Relaxed structures: Ti4CuBi2

One point defect at a time was put into Ti4CuBi2: Bi vacancy; Ti-on-Bi antisite. The perfect cell has 28 atoms. Its lattice was held, and the atoms relaxed.

Ti4CuBi2 (C2/c), relaxed in r2SCAN:
{"group": "C2/c", "cell": {"a": 11.683, "b": 10.642, "c": 4.821, "beta": 114.37}, "sites": [["Bi", "8f", 0.1426, 0.3574, 0.6425], ["Cu", "4e", 0, 0, 0.25], ["Ti", "8f", 0.0815, 0.2016, 0.0812], ["Ti", "8f", 0.2016, 0.0815, 0.7013]]}

Ti4CuBi2 (C2/c), relaxed in PBEsol:
{"group": "C2/c", "cell": {"a": 11.55, "b": 10.51, "c": 4.79, "beta": 114.5}, "sites": [["Bi", "8f", 0.1397, 0.3603, 0.6399], ["Cu", "4e", 0, 0.0001, 0.75], ["Ti", "8f", 0.0832, 0.2017, 0.0836], ["Ti", "8f", 0.2017, 0.0832, 0.7019]]}

Ti4CuBi2 (C2/c), relaxed in r2SCAN+rVV10:
{"group": "C2/c", "cell": {"a": 11.627, "b": 10.587, "c": 4.806, "beta": 114.42}, "sites": [["Bi", "8f", 0.1415, 0.3585, 0.6415], ["Cu", "4e", 0, 0, 0.25], ["Ti", "8f", 0.0823, 0.2019, 0.0821], ["Ti", "8f", 0.2019, 0.0823, 0.7017]]}

A neutral Bi vacancy in Ti4CuBi2 (C2/c), 28-atom cell, relaxed in r2SCAN:
27
Lattice="-5.3209 -5.3209 -2.4107 5.3209 -5.3209 -2.4107 0 0 9.6427" pbc="T T T"
Ti 0.873 -8.506 -2.431
Bi -1.579 -6.906 -2.449
Ti 3.221 -6.222 -2.423
Cu -5.309 -5.321 -1.202
Bi -1.446 -3.829 -0.055
Ti -0.842 -8.475 0
Bi 1.52 -6.797 -0.049
Ti -3.153 -6.169 0.002
Ti 3.2 -4.481 0.019
Ti 0.85 -2.118 -0.005
Cu 0.039 -10.598 1.202
Cu -5.29 -5.298 1.212
Ti 0.88 -8.456 2.431
Ti 3.195 -6.181 2.416
Ti -3.124 -4.435 2.412
Bi 1.52 -3.797 2.41
Ti -0.863 -2.135 2.436
Bi -1.56 -6.885 2.45
Cu 0.017 -10.615 3.613
Ti -1.013 -8.582 4.824
Ti -3.232 -6.276 4.824
Ti 3.206 -4.469 4.805
Ti 0.864 -2.113 4.822
Bi 1.464 -6.779 4.868
Bi -1.476 -3.817 4.872
Ti -3.183 -4.457 7.229
Ti -0.909 -2.074 7.213

A neutral Bi vacancy in Ti4CuBi2 (C2/c), 28-atom cell, relaxed in PBEsol:
27
Lattice="-5.2552 -5.2552 -2.3948 5.2552 -5.2552 -2.3948 0 0 9.5793" pbc="T T T"
Ti 0.883 -8.396 -2.411
Bi -1.523 -6.784 -2.418
Ti 3.174 -6.159 -2.411
Cu -5.251 -5.254 -1.197
Bi -1.407 -3.814 -0.052
Ti -0.854 -8.384 0.002
Bi 1.468 -6.686 -0.048
Ti -3.131 -6.12 0.002
Ti 3.151 -4.402 0.011
Ti 0.863 -2.103 -0.01
Cu -5.231 -5.24 1.203
Ti 0.888 -8.349 2.411
Bi -1.508 -6.765 2.419
Ti 3.152 -6.124 2.403
Ti -3.087 -4.362 2.394
Bi 1.463 -3.789 2.394
Ti -0.872 -2.113 2.412
Cu 0.016 -10.487 3.589
Cu -5.217 -5.223 3.591
Ti -0.995 -8.454 4.788
Bi 1.413 -6.672 4.835
Ti -3.171 -6.196 4.793
Ti 3.157 -4.393 4.776
Bi -1.431 -3.803 4.839
Ti 0.873 -2.1 4.8
Ti -3.14 -4.382 7.184
Ti -0.917 -2.057 7.174

A neutral Bi vacancy in Ti4CuBi2 (C2/c), 28-atom cell, relaxed in r2SCAN+rVV10:
27
Lattice="-5.2936 -5.2936 -2.4029 5.2936 -5.2936 -2.4029 0 0 9.6118" pbc="T T T"
Ti 0.873 -8.454 -2.421
Bi -1.555 -6.851 -2.435
Ti 3.192 -6.185 -2.415
Cu -5.287 -5.291 -1.199
Bi -1.434 -3.815 -0.054
Ti -0.847 -8.434 0.002
Bi 1.5 -6.75 -0.048
Ti -3.141 -6.146 0
Ti 3.176 -4.442 0.019
Ti 0.856 -2.117 -0.003
Cu -5.264 -5.274 1.208
Ti 0.884 -8.41 2.422
Bi -1.534 -6.832 2.436
Ti 3.176 -6.16 2.41
Ti -3.104 -4.405 2.406
Bi 1.5 -3.791 2.402
Ti -0.867 -2.129 2.425
Cu 0.013 -10.564 3.601
Cu -5.254 -5.257 3.601
Ti -1.015 -8.53 4.807
Ti -3.212 -6.258 4.808
Ti 3.181 -4.434 4.788
Ti 0.874 -2.114 4.806
Bi 1.449 -6.737 4.851
Bi -1.457 -3.814 4.857
Ti -3.165 -4.426 7.205
Ti -0.9 -2.078 7.191

A neutral Ti-on-Bi antisite in Ti4CuBi2 (C2/c), 28-atom cell, relaxed in r2SCAN:
28
Lattice="-5.3209 -5.3209 -2.4107 5.3209 -5.3209 -2.4107 0 0 9.6427" pbc="T T T"
Ti 0.889 -8.447 -2.426
Bi -1.493 -6.807 -2.437
Ti 3.235 -6.157 -2.424
Cu 0.03 -10.605 -1.205
Cu -5.269 -5.312 -1.204
Ti -0.798 -8.44 0.01
Bi 1.553 -6.788 -0.036
Ti -3.123 -6.127 0.008
Ti 3.177 -4.413 -0.02
Bi -1.44 -3.798 -0.037
Ti 0.911 -2.169 -0.028
Cu 0.016 -10.582 1.208
Ti 0.902 -8.474 2.439
Bi -1.48 -6.806 2.438
Ti 3.191 -6.153 2.407
Ti -3.129 -4.45 2.425
Bi 1.566 -3.756 2.402
Ti -0.834 -2.132 2.44
Ti -1.277 -8.675 4.83
Ti -3.353 -6.601 4.809
Ti 3.15 -4.403 4.844
Ti 0.912 -2.143 4.837
Bi 1.483 -6.763 4.851
Bi -1.466 -3.81 4.851
Cu -5.277 -5.284 6.029
Ti -3.151 -4.399 7.238
Ti 1.276 -4.046 7.217
Ti -0.841 -2.086 7.213

A neutral Ti-on-Bi antisite in Ti4CuBi2 (C2/c), 28-atom cell, relaxed in PBEsol:
28
Lattice="-5.2552 -5.2552 -2.3948 5.2552 -5.2552 -2.3948 0 0 9.5793" pbc="T T T"
Ti 0.899 -8.33 -2.402
Bi -1.443 -6.687 -2.412
Ti 3.19 -6.09 -2.409
Cu 0.023 -10.476 -1.196
Cu -5.199 -5.242 -1.194
Ti -0.814 -8.343 0.008
Bi 1.491 -6.661 -0.035
Ti -3.092 -6.074 0.016
Ti 3.143 -4.33 -0.03
Bi -1.397 -3.782 -0.031
Ti 0.92 -2.133 -0.032
Cu 0.014 -10.457 1.199
Ti 0.904 -8.361 2.409
Bi -1.439 -6.697 2.415
Ti 3.144 -6.111 2.397
Ti -3.091 -4.369 2.401
Bi 1.512 -3.744 2.387
Ti -0.853 -2.108 2.424
Ti -1.234 -8.556 4.795
Bi 1.428 -6.664 4.816
Ti -3.302 -6.513 4.776
Ti 3.112 -4.338 4.821
Bi -1.427 -3.811 4.815
Ti 0.908 -2.121 4.813
Cu -5.204 -5.217 5.988
Ti -3.096 -4.327 7.196
Ti 1.23 -4.038 7.163
Ti -0.84 -2.076 7.167

A neutral Ti-on-Bi antisite in Ti4CuBi2 (C2/c), 28-atom cell, relaxed in r2SCAN+rVV10:
28
Lattice="-5.2936 -5.2936 -2.4029 5.2936 -5.2936 -2.4029 0 0 9.6118" pbc="T T T"
Ti 0.89 -8.399 -2.418
Bi -1.476 -6.763 -2.426
Ti 3.214 -6.132 -2.415
Cu 0.029 -10.555 -1.2
Cu -5.238 -5.285 -1.199
Ti -0.806 -8.398 0.009
Bi 1.529 -6.739 -0.036
Ti -3.108 -6.108 0.01
Ti 3.162 -4.384 -0.026
Bi -1.425 -3.791 -0.035
Ti 0.914 -2.157 -0.034
Cu 0.012 -10.528 1.205
Ti 0.902 -8.423 2.432
Bi -1.464 -6.76 2.427
Ti 3.169 -6.137 2.403
Ti -3.111 -4.42 2.42
Bi 1.545 -3.751 2.392
Ti -0.843 -2.125 2.43
Ti -1.24 -8.617 4.813
Bi 1.461 -6.72 4.837
Ti -3.324 -6.54 4.794
Ti 3.126 -4.372 4.835
Bi -1.448 -3.808 4.836
Ti 0.912 -2.141 4.829
Cu -5.25 -5.255 6.01
Ti -3.124 -4.371 7.213
Ti 1.248 -4.048 7.178
Ti -0.842 -2.08 7.192
